Relaxed surfaces of La5RhTe4 (P4/nmm)

Miller indices refer to the conventional cell with roughly a = 4.5 Å, c = 31.6 Å. A slab's termination, or an adsorbate's site, needn't be the most stable one. Unless it was free, the lattice is the bulk crystal's, which may come from another functional.

A (001) slab (10 La, 2 Rh and 8 Te atoms), relaxed in r2SCAN+rVV10:
20
Lattice="4.5416 0 0 0 4.5416 0 0 0 44.4927" pbc="T T F"
Te 1.135 1.135 7.778
La 3.406 3.406 8.563
La 1.135 1.135 11.04
Rh 3.406 3.406 10.983
La 3.406 3.406 13.907
Te 1.135 1.135 14.268
Te 3.406 3.406 17.273
La 1.135 1.135 17.493
La 3.406 3.406 20.55
Te 1.135 1.135 20.701
Te 3.406 3.406 23.791
La 1.135 1.135 23.943
La 3.406 3.406 27
Te 1.135 1.135 27.22
Te 3.406 3.406 30.224
La 1.135 1.135 30.586
Rh 1.135 1.135 33.51
La 3.406 3.406 33.453
La 1.135 1.135 35.93
Te 3.406 3.406 36.715

A (110) slab (40 La, 8 Rh and 32 Te atoms), relaxed in r2SCAN+rVV10:
80
Lattice="6.4228 0 0 0 31.6128 0 0 0 25.2742" pbc="T T F"
Te 0 14.261 7.479
Te 3.211 17.352 7.479
Te 0 7.848 7.582
Te 3.211 10.876 7.562
Te 0 20.736 7.562
Te 3.211 23.765 7.582
Te 0 1.447 7.674
Te 3.211 30.166 7.674
La 3.211 2.162 7.953
La 3.211 7.501 7.999
La 0 11.093 8.03
La 3.211 14.135 8.041
La 0 17.478 8.041
La 3.211 20.519 8.03
La 0 24.112 7.999
La 0 29.451 7.953
La 0 4.656 8.14
La 3.211 26.957 8.14
Rh 3.211 4.568 8.329
Rh 0 27.045 8.329
La 0 14.122 10.792
La 3.211 17.491 10.792
La 0 7.494 10.941
La 3.211 11.109 10.859
La 0 20.504 10.859
La 3.211 24.119 10.941
La 0 2.003 10.986
Rh 0 4.564 10.955
Rh 3.211 27.049 10.955
La 3.211 29.61 10.986
Te 3.211 1.374 11.069
Te 3.211 7.882 11.108
Te 0 23.731 11.108
Te 0 30.239 11.069
La 3.211 4.64 11.179
Te 0 10.855 11.159
Te 3.211 14.288 11.197
Te 0 17.324 11.197
Te 3.211 20.758 11.159
La 0 26.973 11.179
La 0 4.64 14.095
Te 3.211 10.855 14.115
Te 0 14.288 14.077
Te 3.211 17.324 14.077
Te 0 20.758 14.115
La 3.211 26.973 14.095
Te 0 1.374 14.205
Te 0 7.882 14.166
Te 3.211 23.731 14.166
Te 3.211 30.239 14.205
La 3.211 2.003 14.288
Rh 3.211 4.564 14.319
La 3.211 7.494 14.333
La 0 24.119 14.333
Rh 0 27.049 14.319
La 0 29.61 14.288
La 0 11.109 14.415
La 3.211 20.504 14.415
La 3.211 14.122 14.483
La 0 17.491 14.483
Rh 0 4.568 16.945
Rh 3.211 27.045 16.945
La 3.211 4.656 17.134
La 0 26.957 17.134
La 3.211 11.093 17.244
La 0 14.135 17.233
La 3.211 17.478 17.233
La 0 20.519 17.244
La 0 2.162 17.321
La 0 7.501 17.275
La 3.211 24.112 17.275
La 3.211 29.451 17.321
Te 3.211 1.447 17.6
Te 0 30.166 17.6
Te 3.211 7.848 17.692
Te 0 10.876 17.712
Te 3.211 20.736 17.712
Te 0 23.765 17.692
Te 3.211 14.261 17.795
Te 0 17.352 17.795

A (111) slab (40 La, 8 Rh and 32 Te atoms), relaxed in r2SCAN+rVV10:
80
Lattice="6.4228 0 0 3.2114 31.7755 0 0 0 28.1409" pbc="T T F"
Te 6.423 1.21 7.599
La 3.211 1.975 7.988
Te 6.423 7.465 8.227
La 6.423 4.252 8.539
Te 3.211 10.479 8.497
La 3.211 7.165 8.612
Rh 3.211 4.229 8.715
Te 6.423 13.8 8.781
La 6.423 10.606 9.001
Te 3.211 16.854 9.093
La 3.211 13.621 9.332
Te 6.423 20.187 9.532
La 6.423 16.918 9.678
Te 3.211 23.175 9.87
La 3.211 19.924 9.985
La 6.423 23.463 10.328
Te 3.211 29.447 10.642
La 3.211 26.254 10.807
Te 3.211 0.496 10.89
La 6.423 1.116 10.926
La 6.423 28.726 10.864
Rh 6.423 26.304 11.013
Rh 6.423 3.723 11.276
La 3.211 3.787 11.523
La 6.423 6.702 11.529
Te 3.211 7.044 11.733
La 3.211 10.276 11.805
Te 6.423 10.004 12.086
La 6.423 13.289 12.059
La 3.211 16.626 12.404
Te 3.211 13.4 12.486
Te 6.423 16.421 12.8
La 6.423 19.612 12.791
Te 3.211 19.823 13.123
La 3.211 23.17 13.258
Te 6.423 22.784 13.381
Rh 3.211 26.098 13.629
La 6.423 25.995 13.858
La 3.211 28.659 13.913
Te 6.423 29.261 14.039
Te 6.423 0.243 14.102
La 3.211 0.844 14.228
La 6.423 3.509 14.283
Rh 3.211 3.405 14.512
Te 6.423 6.72 14.76
La 3.211 6.333 14.882
Te 3.211 9.68 15.018
La 6.423 9.892 15.35
Te 6.423 13.083 15.341
La 3.211 12.878 15.737
Te 3.211 16.104 15.655
La 6.423 16.215 16.082
Te 6.423 19.5 16.055
La 3.211 19.228 16.336
Te 3.211 22.459 16.408
La 6.423 22.801 16.612
La 3.211 25.717 16.617
Rh 6.423 25.781 16.865
Rh 6.423 3.199 17.127
La 6.423 28.387 17.215
La 6.423 0.777 17.277
La 3.211 3.249 17.333
Te 3.211 29.008 17.25
Te 3.211 0.057 17.499
La 6.423 6.041 17.813
La 3.211 9.58 18.156
Te 3.211 6.329 18.271
La 6.423 12.586 18.463
Te 6.423 9.316 18.609
La 3.211 15.883 18.809
Te 3.211 12.649 19.047
La 6.423 18.897 19.14
Te 6.423 15.703 19.36
Rh 3.211 25.275 19.426
La 3.211 22.339 19.529
Te 3.211 19.025 19.644
La 6.423 25.252 19.602
Te 6.423 22.038 19.914
La 3.211 27.529 20.153
Te 6.423 28.294 20.541

A (112) slab (40 La, 8 Rh and 32 Te atoms), relaxed in r2SCAN+rVV10:
80
Lattice="6.4228 0 0 0 32.2587 0 0 0 27.6789" pbc="T T F"
Te 0 0.693 7.623
Te 0 16.838 7.592
La 3.211 1.415 8.084
La 3.211 17.161 8.092
Te 3.211 20.256 8.282
La 0 19.865 8.705
La 0 3.636 8.827
Te 0 6.848 8.867
Te 0 23.104 8.889
Rh 3.211 3.59 9.029
La 3.211 6.498 9.244
La 3.211 23.357 9.405
Te 3.211 9.777 9.472
La 0 9.858 10.003
Te 0 13.033 10.201
La 0 26.035 10.15
Te 0 29.212 10.309
Rh 3.211 26.056 10.388
La 3.211 28.494 10.472
La 3.211 12.765 10.635
La 0 16.254 10.811
Te 3.211 31.959 10.847
La 0 0.312 10.933
Te 3.211 15.981 10.998
La 3.211 19.185 11.439
Rh 0 2.872 11.529
La 3.211 2.893 11.798
Te 0 19.392 11.793
La 0 5.752 12.087
Te 3.211 6.099 12.344
La 0 22.715 12.275
Te 3.211 22.289 12.357
La 3.211 9.295 12.764
Rh 0 25.552 12.936
Te 0 8.988 13.01
La 3.211 25.434 13.168
La 0 12.231 13.446
La 0 28.086 13.482
Te 3.211 12.364 13.736
Te 3.211 28.656 13.68
Te 0 15.419 13.943
Te 0 31.385 13.999
La 3.211 15.552 14.233
La 3.211 31.956 14.197
La 0 2.349 14.51
Rh 3.211 2.231 14.743
Te 3.211 18.795 14.669
La 0 18.488 14.915
Te 0 5.494 15.322
Te 0 21.684 15.335
La 3.211 5.068 15.404
La 3.211 22.031 15.592
Te 3.211 8.39 15.885
La 0 24.89 15.881
Rh 3.211 24.911 16.15
La 0 8.598 16.24
Te 0 11.802 16.681
La 3.211 27.471 16.746
Te 0 28.083 16.831
La 3.211 11.528 16.868
La 0 15.018 17.043
La 0 31.548 17.207
Rh 0 1.727 17.291
Te 3.211 30.83 17.37
La 3.211 1.748 17.529
Te 3.211 14.75 17.478
La 3.211 17.925 17.676
Te 0 18.006 18.207
La 0 4.426 18.274
La 0 21.285 18.435
Rh 0 24.193 18.65
Te 3.211 4.679 18.79
Te 3.211 20.935 18.812
La 3.211 24.147 18.851
La 3.211 7.918 18.974
Te 0 7.527 19.397
La 0 10.621 19.587
La 0 26.368 19.595
Te 3.211 10.945 20.087
Te 3.211 27.09 20.056

A (112) slab (40 La, 8 Rh and 32 Te atoms), relaxed in r2SCAN+rVV10 with the first 44 atoms held:
80
Lattice="6.4228 0 0 0 32.2587 0 0 0 30.826" pbc="T T F"
La 0 5.669 12.169
Te 3.211 6.082 12.253
Te 3.211 22.34 12.279
La 0 22.753 12.363
Te 0 8.981 12.842
La 3.211 9.255 12.897
La 3.211 25.493 12.92
Rh 0 25.569 12.935
La 0 28 13.429
La 0 12.184 13.493
Te 3.211 12.407 13.538
Te 3.211 28.668 13.565
Te 0 15.376 14.141
Te 0 31.373 14.114
La 3.211 15.598 14.186
La 3.211 32.042 14.25
Rh 3.211 2.214 14.744
La 0 2.29 14.759
La 0 18.528 14.781
Te 3.211 18.802 14.837
La 3.211 5.03 15.316
Te 0 5.443 15.4
Te 0 21.701 15.426
La 3.211 22.114 15.51
Te 3.211 8.342 15.989
La 0 8.616 16.045
La 0 24.854 16.067
Rh 3.211 24.93 16.082
La 3.211 11.545 16.64
La 3.211 27.361 16.576
Te 0 11.767 16.685
Te 0 28.029 16.712
Te 3.211 14.737 17.288
La 0 14.959 17.333
Te 3.211 30.734 17.261
La 0 31.402 17.397
Rh 0 1.574 17.891
La 3.211 1.65 17.906
La 3.211 17.889 17.929
Te 0 18.162 17.984
La 0 4.39 18.463
Te 3.211 4.804 18.547
Te 3.211 21.061 18.573
La 0 21.474 18.657
Te 0 0.624 7.747
La 3.211 1.366 8.117
La 0 3.621 8.823
Te 0 6.832 8.899
Rh 3.211 3.579 8.959
La 3.211 6.515 9.183
Te 3.211 9.807 9.552
La 0 9.894 9.909
Te 0 13.085 10.191
La 3.211 12.896 10.514
Te 3.211 16.122 10.792
Te 3.211 31.971 10.899
La 0 0.448 11.074
La 0 16.183 11.184
Te 0 19.434 11.51
Rh 0 2.86 11.63
La 3.211 2.891 11.739
La 3.211 19.148 11.798
La 3.211 7.995 19.028
La 3.211 24.253 19.087
Rh 0 24.284 19.196
Te 0 7.709 19.316
La 0 10.961 19.642
La 0 26.696 19.752
Te 3.211 27.431 19.927
Te 3.211 11.022 20.034
La 3.211 14.247 20.312
Te 0 14.059 20.635
La 0 17.25 20.917
Te 3.211 17.336 21.274
La 3.211 20.629 21.643
Te 0 20.311 21.927
Rh 3.211 23.565 21.867
La 0 23.522 22.003
La 3.211 25.777 22.709
Te 0 26.519 23.079

A (113) slab (40 La, 8 Rh and 32 Te atoms), relaxed in r2SCAN+rVV10 with the first 30 atoms held:
80
Lattice="6.4228 0 0 3.2114 33.0483 0 0 0 27.777" pbc="T T F"
La 3.211 22.678 11.727
La 3.211 12.049 11.845
Te 6.423 12.266 11.911
Rh 6.423 2.005 12.141
La 3.211 2.079 12.163
La 6.423 25.352 12.542
Rh 3.211 25.426 12.564
Te 3.211 15.165 12.794
La 6.423 15.382 12.86
La 6.423 4.754 12.979
Te 3.211 5.157 13.101
La 3.211 27.799 13.287
Te 6.423 28.452 13.486
La 3.211 18.241 13.732
Te 6.423 18.508 13.813
Te 6.423 7.987 13.964
La 3.211 8.254 14.045
Te 3.211 31.092 14.291
La 6.423 31.744 14.49
Te 3.211 21.338 14.676
La 6.423 21.741 14.798
La 6.423 11.113 14.917
Te 3.211 11.33 14.983
Rh 3.211 1.069 15.213
La 6.423 1.143 15.235
La 3.211 24.416 15.614
Rh 6.423 24.49 15.636
Te 6.423 14.229 15.866
La 3.211 14.446 15.932
La 3.211 3.817 16.05
Te 6.423 10.083 7.711
Te 6.423 0.128 8.024
La 3.211 10.302 8.145
La 3.211 0.836 8.42
Te 3.211 23.279 8.405
Te 3.211 13.327 8.662
La 6.423 23.953 8.79
La 6.423 13.075 8.958
Rh 3.211 2.951 9.478
La 6.423 2.968 9.479
Te 6.423 16.243 9.523
La 3.211 26.184 9.749
Rh 6.423 26.166 9.83
Te 6.423 6.134 9.855
La 3.211 16.267 9.935
La 3.211 5.811 10.052
La 6.423 28.837 10.341
Te 3.211 29.353 10.291
Te 3.211 19.422 10.606
La 6.423 19.119 10.808
Te 3.211 8.945 10.925
La 6.423 9.19 10.907
Te 6.423 32.049 11.115
La 3.211 32.569 11.331
Te 6.423 22.262 11.535
Te 6.423 4.233 16.242
La 6.423 26.974 16.446
Te 3.211 27.494 16.662
La 6.423 17.305 16.87
Te 3.211 17.55 16.852
La 6.423 7.376 16.969
Te 3.211 7.073 17.171
La 3.211 30.706 17.436
Te 6.423 30.19 17.486
La 3.211 20.684 17.725
La 3.211 10.228 17.842
Rh 6.423 0.329 17.947
Te 6.423 20.361 17.922
La 3.211 0.311 18.028
Te 6.423 10.252 18.254
Rh 3.211 23.544 18.299
La 6.423 23.527 18.298
La 6.423 13.42 18.819
La 6.423 2.542 18.987
Te 3.211 13.168 19.115
Te 3.211 3.216 19.372
La 3.211 25.659 19.357
La 3.211 16.193 19.632
Te 6.423 26.367 19.753
Te 6.423 16.412 20.066
